Relaxed surfaces of Ba3RuO6 (P21/c)

Miller indices refer to the conventional cell with roughly a = 6.3 Å, b = 6.3 Å, c = 10.7 Å, beta = 124.0°. A slab's termination, or an adsorbate's site, needn't be the most stable one. Unless it was free, the lattice is the bulk crystal's, which may come from another functional.

A (11-1) slab (36 Ba, 72 O and 12 Ru atoms), relaxed in r2SCAN+rVV10 with the first 40 atoms held:
120
Lattice="11.9965 0 0 -0.0515 12.6061 0 0 0 27.3618" pbc="T T F"
O 0.205 0.025 12.25
O 0.284 6.285 12.281
O 6.178 6.328 12.25
O 6.256 12.588 12.281
Ba 2.976 5.973 12.46
Ba 8.932 6.013 12.52
Ba 2.908 12.316 12.52
Ba 8.949 12.276 12.46
Ba 5.966 2.605 12.587
Ba 11.922 2.645 12.648
Ba 5.898 8.948 12.648
Ba 11.939 8.908 12.587
O 2.619 2.332 12.826
O 8.591 8.635 12.826
O 8.721 2.289 12.857
O 2.697 8.592 12.857
O 3.912 4.19 14.349
O 9.912 4.189 14.346
O 3.888 10.492 14.346
O 9.884 10.493 14.349
O 4.562 1.581 14.606
O 10.535 7.884 14.606
O 10.614 1.586 14.71
Ru 2.948 2.593 14.729
Ru 8.946 2.593 14.729
O 7.278 3.6 14.748
Ba 5.934 5.745 14.729
Ba 11.932 5.745 14.729
O 4.59 7.889 14.71
Ru 2.922 8.896 14.729
Ru 8.92 8.896 14.729
O 1.254 9.904 14.748
Ba 5.908 12.048 14.729
Ba 11.906 12.048 14.729
O 1.333 3.606 14.852
O 7.305 9.909 14.852
O 1.983 0.996 15.109
O 7.98 0.998 15.111
O 1.956 7.301 15.111
O 7.956 7.299 15.109
O 3.483 3.381 7.989
O 9.381 3.43 8.041
O 3.453 9.838 7.969
Ba 9.412 5.87 8.073
O 9.444 9.768 8.083
Ba 5.87 9.857 8.124
Ba 5.871 2.967 8.189
Ba 2.697 5.746 8.178
O 11.918 5.606 8.411
O 5.991 5.71 8.393
O 5.669 12.319 8.415
O 11.886 12.179 8.507
Ba 2.938 12.236 8.584
Ba 9.11 12.249 8.597
Ba 11.81 2.918 8.689
Ba 11.85 9.46 8.666
O 7.207 1.192 10.033
O 1.255 7.385 9.96
O 6.033 7.972 10.068
O 1.319 1.165 10.174
O 7.979 5.981 10.161
Ru 6.027 6.072 10.188
Ba 8.604 8.83 10.234
O 4.078 6.173 10.26
O 10.647 7.312 10.301
Ba 3.237 8.896 10.26
O 7.413 11.129 10.261
O 10.555 1.107 10.372
Ba 8.681 3.19 10.401
O 1.416 4.701 10.41
Ru 0.026 6.002 10.358
Ru -0.017 12.365 10.389
Ru 5.962 12.39 10.364
Ba 3.222 3.05 10.462
O 5.928 4.142 10.531
O 1.42 10.984 10.452
O 4.513 0.926 10.551
O 4.79 10.914 10.648
O 10.783 4.598 10.74
O 10.679 10.966 10.654
O 3.217 2.824 16.707
O 9.144 2.872 16.658
O 9.189 9.128 16.709
O 3.118 9.175 16.653
Ba 0.108 2.423 16.824
Ba 6.061 2.448 16.777
Ba 2.931 5.513 16.83
Ba 6.096 8.729 16.822
Ba 0.046 8.755 16.782
Ba 8.905 11.818 16.833
Ba 8.929 5.588 16.859
Ba 2.893 11.889 16.866
O 11.466 4.96 17.139
O 5.434 11.26 17.129
O 5.463 4.975 17.189
O 11.45 11.293 17.159
O 4.678 0.686 18.47
O 10.709 0.72 18.465
O 4.704 7.024 18.465
O 10.662 6.995 18.47
O 1.277 0.626 18.719
O 7.286 0.627 18.694
O 1.385 4.292 18.691
O 7.39 4.351 18.675
Ru -0.001 5.627 18.746
O 1.276 6.939 18.691
O 7.263 6.937 18.708
O 1.364 10.636 18.672
O 7.346 10.585 18.688
Ru 5.958 11.919 18.74
Ru 5.978 5.634 18.815
Ru 11.937 11.925 18.804
Ba 3.057 2.464 19.234
Ba 9.066 2.498 19.198
Ba 3.051 8.826 19.203
Ba 9.05 8.787 19.236
O 11.185 4.915 20.105
O 5.133 11.191 20.084
O 11.144 11.222 20.144
O 5.216 4.97 20.187

A (11-1) slab (36 Ba, 72 O and 12 Ru atoms, net moment 3 μB), relaxed in r2SCAN+rVV10 with the first 40 atoms held:
120
Lattice="11.9965 0 0 -0.0515 12.6061 0 0 0 27.3618" pbc="T T F"
O 0.205 0.025 12.25
O 0.284 6.285 12.281
O 6.178 6.328 12.25
O 6.256 12.588 12.281
Ba 2.976 5.973 12.46
Ba 8.932 6.013 12.52
Ba 2.908 12.316 12.52
Ba 8.949 12.276 12.46
Ba 5.966 2.605 12.587
Ba 11.922 2.645 12.648
Ba 5.898 8.948 12.648
Ba 11.939 8.908 12.587
O 2.619 2.332 12.826
O 8.591 8.635 12.826
O 8.721 2.289 12.857
O 2.697 8.592 12.857
O 3.912 4.19 14.349
O 9.912 4.189 14.346
O 3.888 10.492 14.346
O 9.884 10.493 14.349
O 4.562 1.581 14.606
O 10.535 7.884 14.606
O 10.614 1.586 14.71
Ru 2.948 2.593 14.729
Ru 8.946 2.593 14.729
O 7.278 3.6 14.748
Ba 5.934 5.745 14.729
Ba 11.932 5.745 14.729
O 4.59 7.889 14.71
Ru 2.922 8.896 14.729
Ru 8.92 8.896 14.729
O 1.254 9.904 14.748
Ba 5.908 12.048 14.729
Ba 11.906 12.048 14.729
O 1.333 3.606 14.852
O 7.305 9.909 14.852
O 1.983 0.996 15.109
O 7.98 0.998 15.111
O 1.956 7.301 15.111
O 7.956 7.299 15.109
O 3.479 3.422 7.983
O 9.385 3.453 8.048
O 3.45 9.827 7.975
Ba 9.401 5.879 8.132
Ba 5.88 9.815 8.092
O 9.427 9.75 8.082
Ba 5.873 2.908 8.166
Ba 2.669 5.76 8.205
O 11.921 5.642 8.424
O 6.053 5.752 8.381
O 5.665 12.302 8.429
O 11.889 12.165 8.514
Ba 2.94 12.215 8.593
Ba 9.116 12.219 8.605
Ba 11.815 2.937 8.714
Ba 11.842 9.432 8.689
O 7.229 1.157 10.022
O 1.285 7.393 9.985
O 6.011 8.009 10.017
O 1.327 1.158 10.172
Ru 6.03 6.047 10.182
O 7.94 5.989 10.222
Ba 8.575 8.82 10.238
O 4.143 6.109 10.297
O 10.647 7.347 10.315
Ba 3.261 8.891 10.27
O 7.4 11.108 10.277
O 10.566 1.101 10.372
Ba 8.672 3.17 10.405
O 1.42 4.685 10.414
Ru 0.026 6.012 10.372
Ru -0.013 12.362 10.389
Ru 5.96 12.377 10.365
O 4.528 0.938 10.541
Ba 3.238 3.055 10.455
O 5.954 4.065 10.461
O 1.416 10.984 10.462
O 10.76 4.602 10.731
O 4.763 10.935 10.669
O 10.675 10.967 10.658
O 3.225 2.833 16.696
O 9.144 2.861 16.673
O 9.201 9.137 16.702
O 3.117 9.167 16.679
Ba 0.089 2.417 16.829
Ba 6.076 2.44 16.78
Ba 2.937 5.533 16.832
Ba 0.053 8.747 16.782
Ba 6.065 8.72 16.828
Ba 8.909 11.827 16.836
Ba 8.906 5.548 16.863
Ba 2.878 11.852 16.867
O 11.441 4.948 17.138
O 5.497 4.988 17.133
O 5.417 11.252 17.129
O 11.487 11.306 17.12
O 4.668 0.672 18.467
O 10.658 0.677 18.488
O 4.642 6.978 18.494
O 10.65 6.976 18.469
O 7.268 0.608 18.688
O 1.362 4.282 18.673
O 7.353 4.274 18.714
Ru -0.022 5.611 18.744
O 1.252 6.917 18.683
O 1.328 10.586 18.726
O 7.326 10.577 18.676
Ru 5.941 11.907 18.74
O 1.264 0.617 18.776
Ru 5.97 5.608 18.771
O 7.245 6.913 18.762
Ru 11.938 11.913 18.769
Ba 3.094 2.506 19.239
Ba 9.047 2.472 19.238
Ba 3.037 8.789 19.237
Ba 9.067 8.811 19.24
O 5.117 4.849 20.081
O 11.176 4.901 20.106
O 11.063 11.141 20.058
O 5.125 11.185 20.089

A (100) slab (24 Ba, 48 O and 8 Ru atoms), relaxed in r2SCAN+rVV10 with the first 46 atoms held:
80
Lattice="6.0304 0 0 0 10.3706 0 0 0 36.8398" pbc="T T F"
O 3.017 4.061 13.16
O 6.029 9.247 13.16
Ba 5.988 3.463 13.512
Ba 3.057 8.649 13.512
O 1.332 1.147 13.872
O 4.648 1.056 13.925
O 4.398 6.242 13.925
O 1.683 6.333 13.872
Ru 3.015 5.178 14.702
Ru 0 10.363 14.702
O 4.347 4.023 15.532
O 1.633 4.114 15.479
O 4.699 9.208 15.532
O 1.383 9.299 15.479
Ba 2.973 1.707 15.892
Ba 0.042 6.892 15.892
O 0.002 1.109 16.244
O 3.013 6.295 16.244
Ba 0 3.447 17.332
Ba 3.015 8.632 17.332
O 3.017 0.599 18.42
O 6.029 5.785 18.42
Ba 5.988 0.002 18.772
Ba 3.057 5.187 18.772
O 1.683 2.871 19.132
O 1.332 8.056 19.132
O 4.398 2.78 19.185
O 4.648 7.965 19.185
Ru 3.015 1.716 19.962
Ru 0 6.901 19.962
O 1.633 0.652 20.739
O 1.383 5.838 20.739
O 4.347 0.561 20.792
O 4.699 5.747 20.792
Ba 0.042 3.431 21.152
Ba 2.973 8.616 21.152
O 3.013 2.833 21.504
O 0.002 8.018 21.504
Ba 3.015 5.171 22.592
Ba 0 10.356 22.592
O 6.029 2.323 23.68
O 3.017 7.508 23.68
Ba 3.057 1.725 24.032
Ba 5.988 6.91 24.032
O 1.332 4.594 24.392
O 1.683 9.78 24.392
O 4.836 3.703 8.225
O 2.973 7.288 8.201
Ba 0.154 7.553 8.181
Ba 3.236 1.412 8.256
O 4.489 9.616 8.476
O 1.704 9.715 8.479
O 0.547 5.298 9.418
Ru 3.11 8.72 9.391
Ru 5.851 3.555 9.674
O 1.48 2.802 9.805
Ba 3 5.492 10.039
O 4.959 1.882 10.084
O 4.529 7.741 10.342
O 1.734 7.798 10.455
Ba 0.155 10.118 10.68
O 3.04 10.03 10.784
O 5.084 4.184 11.185
Ba 3.108 1.878 12.006
Ba 0.037 6.692 11.986
O 4.617 4.467 24.366
O 4.385 9.698 24.456
Ru 2.986 8.624 25.227
Ru 6.027 3.509 25.296
O 1.548 7.524 26.028
O 1.431 2.548 26.072
O 4.29 7.482 26.087
Ba 0.212 0.228 26.197
O 4.656 2.381 26.183
Ba 2.965 5.078 26.255
O 5.91 4.779 26.646
O 2.822 9.774 26.719
Ba 5.934 7.524 27.893
Ba 3.624 1.054 28.213
O 5.427 9.878 28.507

A (100) slab (24 Ba, 48 O and 8 Ru atoms), relaxed in r2SCAN+rVV10 with the first 42 atoms held:
80
Lattice="6.0304 0 0 0 10.3706 0 0 0 36.8398" pbc="T T F"
Ba 0 3.447 13.16
Ba 3.015 8.632 13.16
O 3.017 0.599 14.248
O 6.029 5.785 14.248
Ba 5.988 0.002 14.6
Ba 3.057 5.187 14.6
O 4.398 2.78 15.013
O 1.683 2.871 14.96
O 4.648 7.965 15.013
O 1.332 8.056 14.96
Ru 3.015 1.716 15.79
Ru 0 6.901 15.79
O 4.347 0.561 16.62
O 1.633 0.652 16.567
O 4.699 5.747 16.62
O 1.383 5.838 16.567
Ba 0.042 3.431 16.979
Ba 2.973 8.616 16.979
O 3.013 2.833 17.332
O 0.002 8.018 17.332
Ba 3.015 5.171 18.42
Ba 0 10.356 18.42
O 6.029 2.323 19.508
O 3.017 7.508 19.508
Ba 3.057 1.725 19.86
Ba 5.988 6.91 19.86
O 1.332 4.594 20.22
O 1.683 9.78 20.22
O 4.648 4.503 20.273
O 4.398 9.689 20.273
Ru 0 3.44 21.05
Ru 3.015 8.625 21.05
O 1.383 2.376 21.827
O 1.633 7.561 21.827
O 4.699 2.285 21.88
O 4.347 7.47 21.88
Ba 2.973 5.154 22.239
Ba 0.042 10.339 22.239
O 0.002 4.556 22.592
O 3.013 9.742 22.592
Ba 3.015 1.709 23.68
Ba 0 6.894 23.68
Ba 3.626 1.459 8.31
O 5.399 9.93 8.946
O 3.096 3.796 9.135
Ba 0.18 3.959 9.407
O 4.563 6.066 9.565
Ba 3.229 8.345 9.574
O 1.771 0.795 9.659
O 1.738 6.169 9.676
O 5.091 1.769 10.176
Ru 3.103 5.157 10.436
Ru 0.134 0.064 10.553
O 1.215 9.024 11.087
O 1.651 4.216 11.449
O 4.662 9.558 11.461
O 4.318 4.34 11.595
Ba 0.006 6.813 11.722
O 3.125 6.603 11.809
Ba 3.032 1.831 11.85
O 0.492 1.022 12.146
O 3.508 4.133 24.694
Ba 0.016 3.324 24.989
O 0.108 8.923 25.031
Ba 3.021 8.714 25.118
O 1.301 0.815 25.244
O 4.666 0.94 25.391
O 1.646 5.967 25.379
O 4.229 6.502 25.753
Ru 3.149 5.091 26.287
Ru 0.088 10.369 26.404
O 2.076 3.386 26.663
O 4.786 4.361 27.181
O 4.753 9.357 27.164
Ba 0.213 7.181 27.265
O 1.548 9.46 27.275
Ba 3.195 1.196 27.433
O 0.081 1.359 27.705
O 2.383 5.595 27.894
Ba 0.611 3.696 28.53

A (100) slab (24 Ba, 48 O and 8 Ru atoms), relaxed in r2SCAN+rVV10 with the first 42 atoms held:
80
Lattice="6.0304 0 0 0 10.3706 0 0 0 36.8398" pbc="T T F"
Ba 0 3.447 13.16
Ba 3.015 8.632 13.16
O 3.017 0.599 14.248
O 6.029 5.785 14.248
Ba 5.988 0.002 14.6
Ba 3.057 5.187 14.6
O 4.398 2.78 15.013
O 1.683 2.871 14.96
O 4.648 7.965 15.013
O 1.332 8.056 14.96
Ru 3.015 1.716 15.79
Ru 0 6.901 15.79
O 4.347 0.561 16.62
O 1.633 0.652 16.567
O 4.699 5.747 16.62
O 1.383 5.838 16.567
Ba 0.042 3.431 16.979
Ba 2.973 8.616 16.979
O 3.013 2.833 17.332
O 0.002 8.018 17.332
Ba 3.015 5.171 18.42
Ba 0 10.356 18.42
O 6.029 2.323 19.508
O 3.017 7.508 19.508
Ba 3.057 1.725 19.86
Ba 5.988 6.91 19.86
O 1.332 4.594 20.22
O 1.683 9.78 20.22
O 4.648 4.503 20.273
O 4.398 9.689 20.273
Ru 0 3.44 21.05
Ru 3.015 8.625 21.05
O 1.383 2.376 21.827
O 1.633 7.561 21.827
O 4.699 2.285 21.88
O 4.347 7.47 21.88
Ba 2.973 5.154 22.239
Ba 0.042 10.339 22.239
O 0.002 4.556 22.592
O 3.013 9.742 22.592
Ba 3.015 1.709 23.68
Ba 0 6.894 23.68
Ba 3.622 1.471 8.302
O 5.408 9.919 8.942
O 3.072 3.789 9.156
Ba 0.16 3.988 9.411
O 4.546 6.098 9.574
O 1.742 6.17 9.64
Ba 3.215 8.351 9.555
O 1.789 0.752 9.657
O 5.107 1.757 10.151
Ru 0.141 0.047 10.546
Ru 3.094 5.165 10.452
O 1.212 9.001 11.092
O 1.665 4.222 11.462
O 4.377 4.31 11.528
O 4.664 9.551 11.451
Ba 6.024 6.806 11.722
Ba 3.047 1.833 11.839
O 3.122 6.569 11.828
O 0.498 1.016 12.125
O 3.513 4.139 24.715
Ba 0.032 3.323 25.001
O 0.106 8.957 25.012
Ba 3.009 8.721 25.118
O 1.36 0.845 25.31
O 4.679 0.934 25.379
O 1.648 5.974 25.389
O 4.226 6.525 25.748
Ru 3.156 5.108 26.294
Ru 0.078 10.361 26.388
O 2.092 3.398 26.689
O 4.804 4.404 27.183
O 4.757 9.357 27.2
Ba 0.199 7.175 27.285
O 1.531 9.428 27.266
Ba 3.174 1.167 27.43
O 0.057 1.366 27.685
O 2.392 5.607 27.898
Ba 0.607 3.684 28.537

A (11-1) slab (60 Ba, 120 O and 20 Ru atoms, net moment 3.5 μB), relaxed in r2SCAN+rVV10 with the first 80 atoms held:
200
Lattice="11.9965 0 0 -0.0515 12.6061 0 0 0 36.0626" pbc="T T F"
O 3.912 4.19 14.349
O 9.912 4.189 14.346
O 3.888 10.492 14.346
O 9.884 10.493 14.349
O 4.562 1.581 14.606
O 10.535 7.884 14.606
O 10.614 1.586 14.71
Ru 2.948 2.593 14.729
Ru 8.946 2.593 14.729
O 7.278 3.6 14.748
Ba 5.934 5.745 14.729
Ba 11.932 5.745 14.729
O 4.59 7.889 14.71
Ru 2.922 8.896 14.729
Ru 8.92 8.896 14.729
O 1.254 9.904 14.748
Ba 5.908 12.048 14.729
Ba 11.906 12.048 14.729
O 1.333 3.606 14.852
O 7.305 9.909 14.852
O 1.983 0.996 15.109
O 7.98 0.998 15.111
O 1.956 7.301 15.111
O 7.956 7.299 15.109
O 3.276 2.855 16.631
O 9.17 2.898 16.601
O 3.146 9.201 16.601
O 9.249 9.158 16.631
Ba 5.969 2.542 16.81
Ba 11.942 8.845 16.81
Ba 11.925 2.582 16.871
Ba 2.935 5.477 16.938
Ba 5.901 8.885 16.871
Ba 8.908 11.78 16.938
Ba 8.891 5.517 16.998
Ba 2.867 11.82 16.998
O 5.69 5.161 17.207
O 11.584 5.204 17.177
O 5.56 11.507 17.177
O 11.662 11.464 17.207
O 0.908 0.758 18.697
O 6.905 0.76 18.699
O 0.881 7.063 18.699
O 6.881 7.061 18.697
O 1.531 4.453 18.956
O 7.503 10.756 18.956
O 10.271 0.17 19.098
Ba 2.928 2.314 19.079
Ba 8.926 2.314 19.079
O 7.582 4.458 19.06
Ru 5.914 5.466 19.079
Ru 11.913 5.466 19.079
O 4.247 6.473 19.098
Ba 2.902 8.617 19.079
Ba 8.901 8.617 19.079
O 1.558 10.761 19.06
Ru 5.889 11.769 19.079
Ru 11.887 11.769 19.079
O 4.326 0.175 19.202
O 10.298 6.478 19.202
O 4.948 3.87 19.462
O 10.948 3.869 19.459
O 4.924 10.172 19.459
O 10.921 10.173 19.462
O 0.245 5.727 20.982
O 6.139 5.77 20.951
O 6.217 12.03 20.982
O 0.115 12.073 20.951
Ba 2.938 5.414 21.16
Ba 8.894 5.454 21.221
Ba 8.91 11.717 21.16
Ba 2.87 11.757 21.221
Ba 5.928 2.046 21.288
Ba 11.884 2.086 21.349
Ba 11.9 8.349 21.288
Ba 5.86 8.389 21.349
O 2.58 1.773 21.527
O 8.552 8.076 21.527
O 8.682 1.73 21.558
O 2.658 8.034 21.558
O 9.611 3.293 8.038
O 9.514 9.75 8.022
O 3.362 9.835 7.971
Ba 5.77 9.859 8.036
Ba 9.613 5.705 8.055
O 3.226 3.109 8.262
Ba 5.675 2.515 8.368
Ba 2.791 5.597 8.358
O 5.602 12.376 8.402
O 0.092 5.459 8.461
O 5.642 5.571 8.481
O -0.031 12.194 8.536
Ba 11.912 9.393 8.632
Ba 9.167 12.196 8.571
Ba 0.022 2.78 8.745
Ba 2.89 12.233 8.662
O 5.945 7.905 9.931
O 7.89 5.931 10.03
O 1.305 7.301 10.002
O 7.321 1.041 10.117
O 10.647 7.279 10.085
Ba 8.542 8.719 10.088
O 7.324 10.969 10.096
Ru 5.991 5.957 10.225
Ba 8.666 3.155 10.334
Ba 3.297 8.779 10.259
O 1.367 1.039 10.408
O 10.611 1.051 10.423
Ru 0.021 5.97 10.385
Ru -0.015 12.28 10.427
Ru 5.968 12.286 10.363
O 1.371 10.862 10.497
O 4.632 0.997 10.609
O 6.009 3.983 10.569
O 4.074 5.996 10.557
O 4.651 10.929 10.614
O 10.629 10.898 10.58
O 1.341 4.621 10.705
O 10.701 4.618 10.729
Ba 3.352 3.171 10.776
O 6.249 6.278 12.093
O 0.041 6.442 12.272
O 6.325 12.285 12.271
O 0.04 12.396 12.327
Ba 2.875 12.228 12.433
Ba 9.008 12.216 12.362
Ba 9.087 6.11 12.515
Ba 11.889 9.1 12.519
Ba 11.839 2.592 12.574
Ba 6.146 2.38 12.682
Ba 2.71 6.049 12.705
Ba 5.932 9.04 12.669
O 8.777 2.265 12.845
O 2.715 8.607 12.836
O 8.622 8.668 12.774
O 2.55 2.246 12.918
O 3.878 3.622 23.08
O 9.896 3.615 23.105
O 3.863 9.927 23.103
O 9.847 9.927 23.078
O 4.476 0.957 23.325
Ba 5.877 5.144 23.312
Ba 11.885 5.165 23.345
O 10.449 7.264 23.323
Ba 11.852 11.444 23.316
Ba 5.857 11.465 23.341
O 10.496 0.943 23.412
Ru 2.889 2.027 23.446
O 4.479 7.258 23.407
Ru 8.862 8.33 23.446
Ru 8.905 2.019 23.466
O 1.278 3.073 23.519
O 7.287 3.074 23.464
Ru 2.882 8.323 23.465
O 1.258 9.366 23.465
O 7.25 9.375 23.52
O 1.829 0.433 23.804
O 7.825 0.447 23.829
O 1.813 6.742 23.831
O 7.805 6.736 23.805
O 3.153 2.258 25.394
O 9.114 2.271 25.407
O 3.095 8.576 25.403
O 9.123 8.562 25.392
Ba 0.02 1.853 25.494
Ba 6.011 1.877 25.46
Ba 2.883 4.995 25.501
Ba 8.847 4.995 25.511
Ba -0.009 8.178 25.466
Ba 5.997 8.155 25.495
Ba 2.829 11.302 25.509
Ba 8.851 11.305 25.494
O 11.41 4.427 25.796
O 5.483 4.487 25.761
O 5.391 10.732 25.794
O 11.439 10.781 25.765
O 4.618 0.115 27.17
O 10.608 0.11 27.196
O 4.58 6.415 27.191
O 10.59 6.42 27.169
O 7.206 0.052 27.404
O 1.297 3.726 27.354
O 7.296 3.725 27.381
Ru 5.906 5.042 27.431
Ru 11.907 5.047 27.423
O 1.184 6.352 27.402
O 1.266 10.015 27.367
O 7.273 10.033 27.353
Ru 11.878 11.342 27.429
Ru 5.885 11.35 27.422
O 1.205 0.039 27.471
O 7.172 6.351 27.479
Ba 3.025 1.95 27.933
Ba 9 1.931 27.939
Ba 2.976 8.232 27.939
Ba 9 8.255 27.933
O 5.01 4.218 28.676
O 11.076 4.292 28.745
O 10.996 10.524 28.688
O 5.05 10.59 28.738
